Relaxed structures from a DFT study of these cases:
- a 2-atom In cluster on monolayer MoS2
- a single In adatom on monolayer MoS2
- a 3-atom In cluster on monolayer MoS2
- a 4-atom In cluster on monolayer MoS2
- a 5-atom In cluster on monolayer MoS2
- a 6-atom In cluster on monolayer MoS2

They can include metastable forms and reference structures, such as a clean host or a free molecule. Learned potentials proposed many of the starting structures, and made any amorphous part.

A slab (InMo16S32, net moment 1 μB), relaxed in r2SCAN+rVV10:
49
Lattice="12.6896 0 0 6.3448 10.9895 0 0 0 21.6" pbc="T T F"
S 1.586 0.917 2.002
S 4.743 0.907 1.964
S 7.934 0.91 2.006
S 11.108 0.92 2.001
S 3.168 3.662 2.002
S 6.341 3.669 2.006
S 9.523 3.667 1.997
S 12.688 3.658 2.004
S 4.758 6.411 1.997
S 7.937 6.412 2.001
S 11.098 6.412 2.004
S 14.277 6.411 1.999
S 6.35 9.161 1.999
S 9.518 9.157 2.002
S 12.687 9.154 2.002
S 15.862 9.157 1.997
Mo 6.302 0.016 3.539
Mo 4.751 2.702 3.54
Mo 0.002 0.001 3.558
Mo 3.178 0.003 3.554
Mo 1.584 2.745 3.56
Mo 11.1 2.748 3.563
Mo 7.949 2.758 3.552
Mo 6.343 5.518 3.553
Mo 9.516 5.492 3.564
Mo 12.688 5.494 3.554
Mo 15.863 5.503 3.557
Mo 4.76 8.243 3.55
Mo 7.933 8.244 3.557
Mo 11.1 8.242 3.56
Mo 14.284 8.239 3.558
Mo 15.882 10.977 3.553
S 1.589 0.913 5.113
S 4.764 0.918 5.143
S 7.932 0.901 5.104
S 11.109 0.912 5.115
S 3.182 3.655 5.1
S 6.333 3.672 5.104
S 9.514 3.661 5.13
S 12.691 3.667 5.113
S 4.758 6.421 5.109
S 7.931 6.418 5.115
S 11.107 6.41 5.113
S 14.273 6.408 5.112
S 6.345 9.158 5.111
S 9.516 9.162 5.112
S 12.687 9.171 5.1
S 15.871 9.152 5.109
In 7.136 2.288 7.416

A slab (InMo16S32, net moment 1 μB), relaxed in r2SCAN+rVV10:
49
Lattice="12.6896 0 0 6.3448 10.9895 0 0 0 21.6" pbc="T T F"
S 1.583 0.909 1.993
S 4.757 0.912 2.003
S 7.932 0.913 1.995
S 11.105 0.916 1.999
S 3.179 3.666 1.99
S 6.343 3.661 2.001
S 9.521 3.663 1.997
S 12.683 3.665 1.994
S 4.757 6.41 2
S 7.938 6.414 2.002
S 11.105 6.403 2.003
S 14.27 6.412 2.004
S 6.347 9.161 1.997
S 9.511 9.161 2.003
S 12.697 9.161 2.004
S 15.858 9.16 1.995
Mo 7.937 2.736 3.544
Mo 14.27 2.744 3.534
Mo 17.441 8.254 3.544
Mo 0 0 3.556
Mo 3.166 0.004 3.558
Mo 6.352 0.004 3.559
Mo 9.516 -0.001 3.552
Mo 11.104 2.748 3.555
Mo 4.752 2.751 3.558
Mo 3.172 5.487 3.556
Mo 6.347 5.496 3.555
Mo 9.516 5.491 3.56
Mo 12.69 5.487 3.561
Mo 7.927 8.243 3.56
Mo 11.102 8.241 3.55
Mo 14.283 8.246 3.561
S 1.581 0.925 5.109
S 4.757 0.913 5.112
S 7.939 0.915 5.114
S 11.102 0.915 5.107
S 3.191 3.675 5.138
S 6.334 3.669 5.122
S 9.516 3.656 5.109
S 12.695 3.652 5.11
S 4.758 6.399 5.121
S 7.933 6.411 5.114
S 11.103 6.413 5.109
S 14.274 6.41 5.112
S 6.338 9.161 5.109
S 9.519 9.158 5.109
S 12.69 9.159 5.109
S 15.866 9.166 5.115
In 4.804 4.609 7.433

A slab (InMo16S32, net moment 1 μB), relaxed in r2SCAN+rVV10:
49
Lattice="12.6896 0 0 6.3448 10.9895 0 0 0 21.6" pbc="T T F"
S 1.583 0.922 2
S 4.762 0.923 2
S 7.929 0.913 2
S 11.105 0.913 1.999
S 9.515 3.624 1.977
S 3.173 3.664 2.001
S 6.348 3.663 2.001
S 12.687 3.661 1.999
S 4.764 6.407 1.999
S 7.945 6.419 2.021
S 11.092 6.418 2.017
S 14.271 6.407 1.998
S 6.343 9.164 1.992
S 9.517 9.181 1.995
S 12.689 9.163 1.993
S 15.862 9.155 2.001
Mo 9.519 5.406 3.547
Mo 3.173 0.016 3.557
Mo 4.761 2.75 3.557
Mo 7.928 2.741 3.559
Mo 11.107 2.74 3.558
Mo 14.274 2.749 3.556
Mo 3.173 5.496 3.554
Mo 6.338 5.483 3.557
Mo 12.697 5.482 3.555
Mo 4.763 8.242 3.554
Mo 14.271 8.242 3.553
Mo 7.937 8.298 3.554
Mo 11.094 8.294 3.553
Mo 12.694 10.984 3.556
Mo 15.862 10.988 3.555
Mo 19.03 10.985 3.555
S 1.582 0.923 5.111
S 4.763 0.923 5.111
S 7.929 0.906 5.111
S 11.105 0.907 5.11
S 9.516 3.62 5.144
S 3.172 3.665 5.108
S 6.34 3.66 5.117
S 12.695 3.658 5.115
S 4.757 6.41 5.108
S 7.931 6.423 5.096
S 11.107 6.422 5.095
S 14.276 6.409 5.107
S 6.339 9.164 5.116
S 9.517 9.188 5.119
S 12.692 9.162 5.114
S 15.861 9.154 5.105
In 9.511 5.616 7.316

A slab (InMo16S32, net moment 1 μB), relaxed in r2SCAN+rVV10:
49
Lattice="12.6896 0 0 6.3448 10.9895 0 0 0 21.6" pbc="T T F"
S 1.578 0.916 2
S 4.739 0.905 1.995
S 7.917 0.923 2.02
S 11.103 0.919 2
S 6.344 3.647 2.02
S 3.167 3.661 1.992
S 9.551 3.683 1.978
S 12.694 3.664 1.999
S 4.764 6.407 1.998
S 7.933 6.409 2
S 11.106 6.414 1.999
S 14.278 6.412 2.001
S 6.344 9.158 2
S 9.513 9.151 2
S 12.686 9.154 1.992
S 15.862 9.164 1.998
Mo 8.006 2.791 3.549
Mo 9.531 0.001 3.556
Mo 12.686 0.001 3.557
Mo 4.715 2.715 3.554
Mo 11.112 2.748 3.557
Mo 14.278 2.754 3.555
Mo 3.175 5.491 3.553
Mo 6.352 5.506 3.556
Mo 9.522 5.502 3.558
Mo 12.691 5.495 3.555
Mo 4.757 8.241 3.553
Mo 7.93 8.239 3.556
Mo 11.11 8.241 3.555
Mo 14.274 8.246 3.553
Mo 9.504 10.982 3.557
Mo 12.64 10.968 3.554
S 1.578 0.916 5.11
S 4.733 0.901 5.119
S 7.922 0.907 5.097
S 11.11 0.913 5.115
S 3.165 3.665 5.115
S 6.332 3.659 5.097
S 9.557 3.686 5.142
S 12.698 3.666 5.111
S 4.759 6.412 5.107
S 7.932 6.418 5.115
S 11.11 6.417 5.111
S 14.279 6.413 5.105
S 6.343 9.157 5.108
S 9.513 9.151 5.11
S 12.687 9.15 5.115
S 15.864 9.158 5.107
In 7.847 2.699 7.311

A slab (InMo16S32, net moment 0.6 μB), relaxed in PBEsol:
49
Lattice="12.5632 0 0 6.2816 10.8801 0 0 0 21.3849" pbc="T T F"
S 4.706 0.903 1.938
S 1.575 0.904 1.961
S 7.848 0.909 1.969
S 10.993 0.916 1.962
S 3.142 3.621 1.961
S 6.282 3.622 1.969
S 9.421 3.626 1.96
S 12.562 3.624 1.96
S 7.86 6.343 1.962
S 10.99 6.347 1.96
S 14.132 6.346 1.96
S 4.713 6.351 1.953
S 6.284 9.068 1.954
S 9.422 9.072 1.961
S 12.559 9.071 1.961
S 15.708 9.066 1.953
Mo 3.149 0.005 3.523
Mo 6.25 0.013 3.518
Mo 1.569 2.715 3.518
Mo 4.707 2.687 3.518
Mo 7.863 2.726 3.529
Mo 10.987 2.728 3.527
Mo 3.146 5.444 3.516
Mo 9.427 5.431 3.527
Mo 12.56 5.439 3.519
Mo 6.279 5.454 3.514
Mo 4.713 8.161 3.514
Mo 7.851 8.165 3.518
Mo 10.988 8.161 3.518
Mo 14.14 8.162 3.516
Mo 6.285 10.876 3.518
Mo 15.714 10.871 3.514
S 1.571 0.906 5.079
S 4.711 0.906 5.11
S 7.853 0.886 5.08
S 10.996 0.904 5.08
S 3.139 3.621 5.072
S 6.264 3.638 5.08
S 9.428 3.63 5.104
S 12.572 3.629 5.085
S 14.133 6.346 5.074
S 4.711 6.356 5.076
S 7.851 6.351 5.08
S 10.999 6.353 5.085
S 6.28 9.066 5.079
S 9.422 9.067 5.079
S 12.558 9.068 5.072
S 15.712 9.062 5.076
In 7.621 2.587 7.305

A slab (InMo16S32, net moment 0.9 μB), relaxed in rev-vdW-DF2:
49
Lattice="12.6803 0 0 6.3402 10.9815 0 0 0 21.5842" pbc="T T F"
S 1.587 0.914 1.986
S 4.747 0.91 1.965
S 7.924 0.914 1.99
S 11.095 0.922 1.987
S 3.171 3.655 1.985
S 6.339 3.66 1.991
S 9.514 3.663 1.966
S 12.679 3.659 1.986
S 4.758 6.409 1.98
S 7.931 6.402 1.987
S 11.093 6.405 1.986
S 14.263 6.404 1.984
S 6.342 9.152 1.981
S 9.51 9.153 1.986
S 12.676 9.155 1.985
S 15.854 9.152 1.98
Mo 6.309 0.011 3.549
Mo 4.749 2.713 3.549
Mo 7.95 2.76 3.549
Mo 4.756 8.237 3.549
Mo 3.174 0.002 3.556
Mo 1.585 2.741 3.553
Mo 11.082 2.754 3.556
Mo 3.173 5.495 3.55
Mo 6.34 5.504 3.551
Mo 9.511 5.475 3.556
Mo 12.678 5.489 3.554
Mo 7.926 8.24 3.552
Mo 11.091 8.238 3.553
Mo 14.27 8.237 3.55
Mo 6.344 10.98 3.553
Mo 15.862 10.974 3.551
S 1.585 0.914 5.122
S 4.75 0.912 5.145
S 7.929 0.904 5.116
S 11.099 0.915 5.124
S 3.172 3.656 5.115
S 6.333 3.669 5.116
S 9.511 3.661 5.15
S 12.684 3.662 5.125
S 4.753 6.413 5.12
S 7.927 6.409 5.124
S 11.098 6.408 5.125
S 14.265 6.406 5.118
S 15.856 9.146 5.119
S 6.339 9.15 5.122
S 9.509 9.152 5.122
S 12.677 9.155 5.115
In 7.671 2.598 7.445

A slab (In2Mo16S32, net moment 2 μB), relaxed in r2SCAN+rVV10:
50
Lattice="12.6896 0 0 6.3448 10.9895 0 0 0 21.6" pbc="T T F"
S 1.583 0.92 1.998
S 4.767 0.918 2.001
S 7.932 0.917 2.005
S 11.095 0.919 1.996
S 3.176 3.68 1.975
S 6.345 3.663 2.001
S 9.518 3.662 2.006
S 12.687 3.665 1.995
S 4.759 6.414 2.002
S 7.932 6.406 2.001
S 11.109 6.409 2.005
S 14.277 6.417 2.002
S 9.518 9.143 1.984
S 6.344 9.152 1.994
S 12.691 9.162 2.002
S 15.862 9.162 2.003
Mo 1.605 2.777 3.536
Mo 4.738 2.764 3.546
Mo 9.521 10.959 3.537
Mo 19.013 10.98 3.546
Mo 9.517 0.002 3.56
Mo 7.93 2.744 3.561
Mo 11.106 2.74 3.558
Mo 3.172 5.495 3.554
Mo 6.344 5.495 3.556
Mo 9.519 5.495 3.559
Mo 12.694 5.493 3.558
Mo 4.759 8.245 3.557
Mo 7.933 8.24 3.554
Mo 11.1 8.245 3.557
Mo 14.273 8.247 3.558
Mo 12.7 10.987 3.561
S 1.589 0.908 5.107
S 4.747 0.906 5.104
S 7.935 0.916 5.118
S 11.108 0.914 5.118
S 3.164 3.668 5.131
S 6.333 3.662 5.11
S 9.52 3.664 5.115
S 12.706 3.651 5.119
S 4.759 6.415 5.112
S 7.931 6.41 5.112
S 11.105 6.411 5.113
S 14.276 6.418 5.115
S 6.347 9.159 5.111
S 9.515 9.153 5.115
S 12.689 9.156 5.116
S 15.862 9.158 5.114
In 1.03 1.733 7.634
In 4.191 2.262 7.573

A slab (In2Mo16S32, net moment 2 μB), relaxed in r2SCAN+rVV10:
50
Lattice="12.6896 0 0 6.3448 10.9895 0 0 0 21.6" pbc="T T F"
S 1.585 0.919 1.993
S 4.763 0.925 1.997
S 7.929 0.917 2.003
S 11.1 0.918 2.001
S 3.176 3.663 2
S 6.346 3.663 2.003
S 9.517 3.665 2.001
S 12.691 3.662 2
S 4.762 6.408 2
S 7.933 6.404 2.003
S 11.115 6.394 1.967
S 14.278 6.408 1.999
S 6.336 9.164 1.986
S 9.527 9.161 2.003
S 12.683 9.158 2.004
S 15.858 9.157 2.001
Mo 3.177 0.03 3.55
Mo 9.551 5.507 3.549
Mo 11.105 8.185 3.544
Mo 7.912 8.252 3.54
Mo 0 0.002 3.553
Mo 6.337 0.014 3.559
Mo 9.516 -0.001 3.558
Mo 1.588 2.744 3.555
Mo 4.76 2.749 3.56
Mo 7.928 2.746 3.561
Mo 11.104 2.747 3.556
Mo 3.175 5.494 3.556
Mo 6.337 5.485 3.56
Mo 12.687 5.496 3.554
Mo 4.759 8.242 3.555
Mo 14.275 8.237 3.555
S 1.584 0.918 5.112
S 4.757 0.922 5.119
S 7.932 0.913 5.12
S 11.104 0.916 5.111
S 3.171 3.665 5.114
S 6.344 3.662 5.119
S 9.522 3.671 5.112
S 12.694 3.66 5.112
S 4.756 6.412 5.113
S 7.927 6.426 5.107
S 14.281 6.407 5.113
S 12.677 9.148 5.109
S 6.34 9.162 5.111
S 9.506 9.166 5.102
S 15.861 9.155 5.111
S 11.113 6.401 5.151
In 9.236 5.942 7.552
In 10.661 8.85 7.569

A slab (In2Mo16S32, net moment 2 μB), relaxed in r2SCAN+rVV10:
50
Lattice="12.6896 0 0 6.3448 10.9895 0 0 0 21.6" pbc="T T F"
S 1.576 0.922 2.003
S 4.764 0.92 2.001
S 7.928 0.918 2.004
S 11.09 0.914 1.995
S 3.187 3.683 1.971
S 6.346 3.664 2
S 9.518 3.662 2.002
S 12.69 3.656 2.005
S 4.76 6.413 2.001
S 7.932 6.407 2.001
S 11.108 6.408 2.002
S 14.277 6.415 2
S 9.517 9.15 1.989
S 6.342 9.151 1.991
S 12.691 9.161 2.003
S 15.861 9.159 2.001
Mo 1.636 2.78 3.54
Mo 9.521 10.974 3.541
Mo 18.998 10.973 3.549
Mo 6.351 0 3.561
Mo 9.514 0 3.559
Mo 11.091 2.729 3.559
Mo 4.744 2.763 3.55
Mo 7.933 2.75 3.559
Mo 3.173 5.496 3.555
Mo 6.346 5.495 3.556
Mo 9.519 5.494 3.558
Mo 12.696 5.498 3.556
Mo 4.762 8.245 3.556
Mo 7.928 8.241 3.554
Mo 11.103 8.242 3.555
Mo 14.275 8.243 3.558
S 1.581 0.905 5.1
S 4.747 0.906 5.108
S 7.932 0.917 5.117
S 11.096 0.91 5.119
S 3.177 3.676 5.14
S 6.34 3.665 5.111
S 9.518 3.665 5.118
S 12.705 3.653 5.111
S 4.761 6.415 5.113
S 7.932 6.411 5.111
S 11.107 6.411 5.112
S 14.275 6.417 5.115
S 6.345 9.154 5.114
S 9.515 9.155 5.11
S 12.689 9.155 5.113
S 15.861 9.156 5.115
In 1.152 1.948 7.589
In 4.371 2.388 7.551

A slab (In2Mo16S32), relaxed in PBEsol:
50
Lattice="12.5632 0 0 6.2816 10.8801 0 0 0 21.3849" pbc="T T F"
S 1.567 0.906 1.944
S 10.977 0.909 1.938
S 9.423 9.052 1.943
S 4.714 0.909 1.964
S 7.853 0.911 1.975
S 3.139 3.628 1.959
S 6.294 3.626 1.953
S 9.425 3.618 1.974
S 12.55 3.625 1.967
S 4.718 6.346 1.957
S 7.85 6.339 1.964
S 10.991 6.348 1.962
S 14.133 6.352 1.959
S 6.278 9.062 1.951
S 12.565 9.076 1.961
S 15.706 9.078 1.965
Mo 9.435 0.009 3.531
Mo 12.535 0.012 3.496
Mo 1.568 2.709 3.51
Mo 4.726 2.737 3.519
Mo 7.846 2.722 3.535
Mo 10.996 2.687 3.53
Mo 6.278 5.429 3.523
Mo 9.427 5.441 3.523
Mo 3.148 5.451 3.515
Mo 12.559 5.451 3.52
Mo 4.712 8.158 3.517
Mo 7.858 8.161 3.514
Mo 10.993 8.165 3.518
Mo 14.132 8.166 3.519
Mo 9.413 10.856 3.497
Mo 12.568 10.878 3.528
S 1.583 0.894 5.072
S 4.687 0.9 5.074
S 7.854 0.906 5.094
S 11.018 0.905 5.114
S 3.126 3.634 5.08
S 6.276 3.626 5.102
S 9.428 3.623 5.09
S 12.569 3.628 5.083
S 7.851 6.348 5.078
S 4.712 6.353 5.086
S 10.991 6.356 5.081
S 14.139 6.356 5.075
S 6.279 9.078 5.063
S 9.422 9.061 5.076
S 12.565 9.064 5.082
S 15.708 9.064 5.08
In 13.452 2.093 7.42
In 4.217 2.514 7.431

A slab (In2Mo16S32, net moment 1.7 μB), relaxed in rev-vdW-DF2:
50
Lattice="12.6803 0 0 6.3402 10.9815 0 0 0 21.5842" pbc="T T F"
S 1.582 0.918 1.982
S 4.758 0.918 1.985
S 7.926 0.917 1.985
S 11.089 0.919 1.979
S 3.17 3.67 1.952
S 6.339 3.659 1.982
S 9.515 3.657 1.991
S 12.678 3.661 1.985
S 4.755 6.408 1.986
S 7.926 6.402 1.986
S 11.098 6.403 1.987
S 14.264 6.412 1.987
S 6.336 9.148 1.979
S 9.51 9.144 1.971
S 12.684 9.153 1.984
S 15.85 9.152 1.986
Mo 1.612 2.765 3.54
Mo 4.729 2.766 3.545
Mo 3.171 5.481 3.548
Mo 9.51 10.962 3.539
Mo 19.001 10.976 3.545
Mo 9.512 0.002 3.554
Mo 7.926 2.741 3.556
Mo 11.099 2.734 3.56
Mo 6.338 5.489 3.552
Mo 9.512 5.491 3.557
Mo 12.683 5.495 3.556
Mo 7.928 8.239 3.55
Mo 11.094 8.238 3.551
Mo 14.267 8.242 3.557
Mo 17.435 8.241 3.556
Mo 12.694 10.979 3.554
S 1.591 0.908 5.113
S 4.744 0.903 5.113
S 7.929 0.915 5.128
S 11.098 0.91 5.133
S 6.33 3.661 5.123
S 9.51 3.66 5.128
S 12.694 3.656 5.126
S 4.754 6.405 5.124
S 7.923 6.407 5.122
S 11.096 6.41 5.123
S 14.27 6.409 5.125
S 9.51 9.147 5.123
S 6.341 9.153 5.122
S 12.678 9.15 5.125
S 15.852 9.155 5.127
S 3.163 3.663 5.151
In 4.473 2.342 7.609
In 1.166 1.981 7.651

A slab (In3Mo16S32, net moment 1 μB), relaxed in r2SCAN+rVV10:
51
Lattice="12.6896 0 0 6.3448 10.9895 0 0 0 21.6" pbc="T T F"
S 1.589 0.922 1.992
S 4.761 0.915 2.006
S 7.931 0.913 2.001
S 11.105 0.917 2.012
S 6.339 3.649 1.992
S 9.523 3.649 1.992
S 3.171 3.66 2.007
S 12.689 3.659 2.01
S 4.742 6.421 1.982
S 7.941 6.413 1.979
S 11.113 6.415 1.996
S 14.274 6.408 2.005
S 6.331 9.169 1.988
S 9.534 9.169 1.993
S 12.694 9.159 2.01
S 15.858 9.161 2.008
Mo 6.327 5.5 3.517
Mo 9.528 5.476 3.537
Mo 7.93 8.264 3.527
Mo 0.017 0.002 3.552
Mo 3.162 0.005 3.555
Mo 6.347 0.001 3.565
Mo 1.584 2.74 3.561
Mo 4.754 2.739 3.562
Mo 7.937 2.745 3.553
Mo 11.101 2.749 3.567
Mo 12.689 5.492 3.56
Mo 15.862 5.498 3.557
Mo 11.108 8.242 3.561
Mo 14.276 8.238 3.563
Mo 17.444 8.239 3.557
Mo 15.855 10.987 3.562
S 1.588 0.907 5.132
S 4.755 0.912 5.123
S 7.932 0.923 5.121
S 11.113 0.911 5.119
S 3.17 3.663 5.114
S 6.34 3.689 5.101
S 9.508 3.675 5.128
S 12.691 3.662 5.12
S 4.772 6.408 5.109
S 7.93 6.418 5.073
S 11.095 6.405 5.109
S 14.277 6.407 5.118
S 6.351 9.149 5.116
S 9.512 9.153 5.112
S 12.695 9.155 5.12
S 15.86 9.155 5.118
In 7.565 3.258 7.649
In 7.797 9.49 7.634
In 7.518 6.376 7.693

A slab (In3Mo16S32, net moment 1 μB), relaxed in r2SCAN+rVV10:
51
Lattice="12.6896 0 0 6.3448 10.9895 0 0 0 21.6" pbc="T T F"
S 1.582 0.914 2.01
S 4.732 0.918 1.966
S 7.953 0.915 1.979
S 11.106 0.914 2.011
S 3.169 3.669 2.006
S 6.338 3.666 1.996
S 9.532 3.671 1.993
S 12.694 3.665 2.014
S 4.756 6.414 1.999
S 7.938 6.414 1.999
S 11.107 6.406 2
S 14.273 6.401 1.993
S 6.343 9.154 2.008
S 9.511 9.158 2
S 12.691 9.159 1.997
S 15.873 9.155 2.004
Mo 6.327 0.043 3.518
Mo 4.749 2.721 3.543
Mo 7.943 2.744 3.532
Mo 6.342 5.512 3.547
Mo 14.289 8.222 3.543
Mo 1.586 2.746 3.565
Mo 11.104 2.748 3.564
Mo 9.519 5.495 3.558
Mo 12.69 5.502 3.569
Mo 15.862 5.503 3.559
Mo 4.76 8.233 3.564
Mo 7.929 8.239 3.56
Mo 11.092 8.231 3.55
Mo 6.343 10.984 3.565
Mo 9.518 10.988 3.56
Mo 15.865 10.984 3.563
S 1.584 0.913 5.119
S 4.759 0.915 5.123
S 7.925 0.933 5.097
S 11.106 0.914 5.117
S 3.183 3.665 5.115
S 6.353 3.654 5.103
S 9.511 3.662 5.111
S 12.691 3.665 5.121
S 4.764 6.398 5.124
S 7.929 6.406 5.116
S 11.104 6.416 5.123
S 14.272 6.423 5.133
S 6.347 9.152 5.122
S 9.519 9.153 5.114
S 12.69 9.181 5.069
S 15.854 9.151 5.119
In 6.431 0.866 7.545
In 5.717 3.887 7.739
In 12.962 8.725 7.764

A slab (In3Mo16S32, net moment 1 μB), relaxed in r2SCAN+rVV10:
51
Lattice="12.6896 0 0 6.3448 10.9895 0 0 0 21.6" pbc="T T F"
S 1.587 0.923 1.993
S 4.758 0.918 2.004
S 7.933 0.914 2.005
S 11.112 0.919 2.008
S 3.167 3.658 1.999
S 6.344 3.654 2.003
S 9.521 3.657 1.989
S 12.697 3.66 2.007
S 4.742 6.413 1.989
S 7.93 6.412 1.99
S 11.112 6.408 1.986
S 14.275 6.408 2.001
S 6.334 9.172 2
S 9.522 9.167 2.001
S 12.695 9.16 2
S 15.862 9.159 2
Mo 6.334 5.493 3.54
Mo 9.526 5.486 3.537
Mo 11.113 8.233 3.548
Mo 7.926 8.25 3.542
Mo 0.018 0.013 3.562
Mo 3.156 0.015 3.556
Mo 1.591 2.739 3.563
Mo 7.942 2.749 3.556
Mo 4.745 2.75 3.559
Mo 11.103 2.75 3.557
Mo 3.169 5.482 3.556
Mo 12.688 5.495 3.556
Mo 14.279 8.243 3.556
Mo 17.433 8.243 3.553
Mo 12.689 10.988 3.558
Mo 15.868 10.984 3.557
S 1.59 0.903 5.141
S 4.755 0.917 5.114
S 7.936 0.913 5.111
S 11.107 0.921 5.113
S 3.179 3.668 5.131
S 6.35 3.666 5.11
S 9.518 3.675 5.118
S 12.69 3.664 5.115
S 4.753 6.404 5.11
S 7.925 6.413 5.092
S 11.095 6.408 5.111
S 14.273 6.409 5.113
S 6.348 9.158 5.123
S 9.52 9.151 5.107
S 12.692 9.154 5.11
S 15.857 9.159 5.113
In 8.076 9.211 7.52
In 5.641 4.926 7.575
In 8.474 6.104 7.764

A slab (In3Mo16S32, net moment 3 μB), relaxed in r2SCAN+rVV10:
51
Lattice="12.6896 0 0 6.3448 10.9895 0 0 0 21.6" pbc="T T F"
S 1.59 0.914 1.999
S 4.755 0.915 1.997
S 7.929 0.932 1.992
S 11.108 0.923 1.992
S 3.174 3.661 2.003
S 6.348 3.663 2.005
S 9.514 3.662 2.001
S 12.689 3.664 2.001
S 4.759 6.415 2.003
S 7.932 6.411 1.999
S 11.102 6.412 2
S 14.275 6.407 1.994
S 6.341 9.154 2.002
S 9.519 9.157 2.001
S 12.682 9.151 1.99
S 15.867 9.153 2.002
Mo 9.514 0.018 3.54
Mo 14.26 8.237 3.545
Mo 6.348 10.986 3.549
Mo 12.693 10.979 3.535
Mo 1.585 2.745 3.557
Mo 4.761 2.745 3.558
Mo 7.935 2.754 3.566
Mo 11.098 2.75 3.558
Mo 3.174 5.495 3.556
Mo 6.346 5.497 3.556
Mo 9.514 5.495 3.552
Mo 12.687 5.496 3.553
Mo 4.766 8.233 3.566
Mo 7.931 8.24 3.554
Mo 11.101 8.24 3.559
Mo 9.517 10.988 3.557
S 1.587 0.915 5.111
S 4.768 0.908 5.105
S 7.939 0.92 5.117
S 11.097 0.92 5.111
S 3.171 3.661 5.112
S 6.34 3.668 5.117
S 9.521 3.664 5.125
S 12.691 3.666 5.112
S 4.76 6.402 5.12
S 7.931 6.412 5.114
S 11.101 6.407 5.112
S 14.275 6.415 5.111
S 6.354 9.16 5.115
S 9.514 9.157 5.111
S 12.694 9.158 5.119
S 15.857 9.16 5.105
In 9.354 1.108 7.619
In 14.735 8.765 7.685
In 15.188 10.505 10.046

A slab (In3Mo16S32, net moment 1 μB), relaxed in r2SCAN+rVV10:
51
Lattice="12.6896 0 0 6.3448 10.9895 0 0 0 21.6" pbc="T T F"
S 1.587 0.906 1.988
S 4.758 0.916 2.009
S 7.927 0.916 2.008
S 11.105 0.918 2.007
S 3.178 3.653 2.001
S 6.343 3.659 2.009
S 9.514 3.661 2.007
S 12.689 3.655 1.996
S 4.773 6.416 1.985
S 7.933 6.409 2.009
S 11.091 6.415 1.99
S 14.277 6.409 1.974
S 6.347 9.159 2.003
S 9.509 9.162 1.991
S 12.682 9.168 1.997
S 15.875 9.168 1.979
Mo 1.583 2.726 3.549
Mo 3.184 5.506 3.529
Mo 12.683 5.502 3.526
Mo 11.084 8.241 3.547
Mo 14.295 8.248 3.525
Mo 0.005 0.002 3.56
Mo 3.168 -0.001 3.559
Mo 6.34 0.007 3.567
Mo 4.762 2.74 3.568
Mo 7.93 2.747 3.565
Mo 11.099 2.747 3.563
Mo 6.34 5.495 3.561
Mo 9.518 5.492 3.564
Mo 7.934 8.245 3.56
Mo 17.441 8.24 3.551
Mo 15.861 10.984 3.559
S 1.585 0.918 5.125
S 4.755 0.913 5.127
S 7.934 0.914 5.12
S 11.103 0.912 5.117
S 3.169 3.682 5.111
S 6.346 3.665 5.121
S 9.514 3.661 5.123
S 12.694 3.674 5.116
S 4.749 6.411 5.113
S 7.928 6.412 5.118
S 11.112 6.412 5.122
S 14.283 6.415 5.088
S 12.708 9.145 5.107
S 15.855 9.149 5.113
S 6.34 9.155 5.115
S 9.52 9.155 5.121
In 14.326 3.326 7.55
In 11.704 8.061 7.574
In 14.301 6.417 7.774

A slab (In3Mo16S32, net moment 1 μB), relaxed in r2SCAN+rVV10:
51
Lattice="12.6896 0 0 6.3448 10.9895 0 0 0 21.6" pbc="T T F"
S 1.567 0.928 1.99
S 4.778 0.927 1.992
S 7.937 0.918 2.006
S 11.097 0.918 2.004
S 3.173 3.668 1.996
S 6.344 3.663 2.008
S 9.517 3.659 2.003
S 12.69 3.665 2.01
S 4.758 6.405 2.006
S 7.924 6.394 1.992
S 11.112 6.395 1.992
S 14.277 6.405 2.006
S 6.329 9.169 1.984
S 9.519 9.162 1.976
S 12.704 9.166 1.988
S 15.861 9.156 2.005
Mo 3.169 0.026 3.523
Mo 7.916 8.239 3.52
Mo 11.118 8.232 3.526
Mo 12.681 0 3.559
Mo 1.599 2.749 3.557
Mo 7.933 2.745 3.564
Mo 11.1 2.743 3.563
Mo 4.748 2.751 3.558
Mo 3.172 5.489 3.562
Mo 6.341 5.49 3.565
Mo 9.52 5.495 3.553
Mo 12.692 5.494 3.567
Mo 4.761 8.242 3.557
Mo 14.274 8.239 3.559
Mo 12.699 10.988 3.56
Mo 15.863 10.987 3.564
S 1.591 0.904 5.115
S 4.753 0.904 5.112
S 7.936 0.912 5.123
S 11.099 0.913 5.123
S 3.173 3.656 5.132
S 6.34 3.661 5.123
S 9.517 3.67 5.116
S 12.695 3.66 5.12
S 4.756 6.411 5.119
S 7.93 6.433 5.112
S 11.103 6.43 5.12
S 14.279 6.411 5.122
S 6.358 9.154 5.108
S 9.515 9.168 5.075
S 12.678 9.152 5.109
S 15.863 9.152 5.117
In 3.19 1.272 7.624
In 9.415 6.024 7.619
In 9.427 9.14 7.713

A slab (In3Mo16S32, net moment 1 μB), relaxed in r2SCAN+rVV10:
51
Lattice="12.6896 0 0 6.3448 10.9895 0 0 0 21.6" pbc="T T F"
S 1.586 0.902 1.996
S 4.758 0.915 2.006
S 7.929 0.917 2.007
S 11.103 0.91 2.001
S 3.171 3.658 2
S 6.344 3.66 2.005
S 9.503 3.658 1.979
S 12.681 3.653 1.986
S 4.777 6.422 1.98
S 7.936 6.411 2.008
S 11.092 6.417 2.003
S 14.27 6.418 1.978
S 6.35 9.157 2.008
S 9.516 9.161 2.011
S 12.681 9.165 1.997
S 15.868 9.161 1.992
Mo 14.259 2.727 3.544
Mo 11.078 2.759 3.539
Mo 3.189 5.524 3.527
Mo 12.693 5.482 3.533
Mo 14.277 8.253 3.543
Mo 0.006 -0.001 3.562
Mo 3.173 0.005 3.567
Mo 6.343 0 3.563
Mo 4.764 2.739 3.561
Mo 7.936 2.752 3.562
Mo 6.343 5.496 3.558
Mo 9.517 5.466 3.554
Mo 4.757 8.237 3.556
Mo 7.936 8.243 3.566
Mo 11.104 8.255 3.564
Mo 15.861 10.984 3.557
S 1.586 0.918 5.123
S 4.76 0.918 5.126
S 7.935 0.914 5.116
S 11.097 0.924 5.105
S 3.159 3.685 5.082
S 6.345 3.666 5.117
S 9.527 3.664 5.132
S 12.696 3.671 5.126
S 4.755 6.411 5.114
S 7.937 6.4 5.115
S 11.121 6.405 5.116
S 14.276 6.4 5.098
S 6.341 9.155 5.118
S 9.517 9.164 5.123
S 12.7 9.155 5.118
S 15.858 9.152 5.118
In 11.627 4.857 7.518
In 2.253 3.831 7.719
In 14.321 6.779 7.812
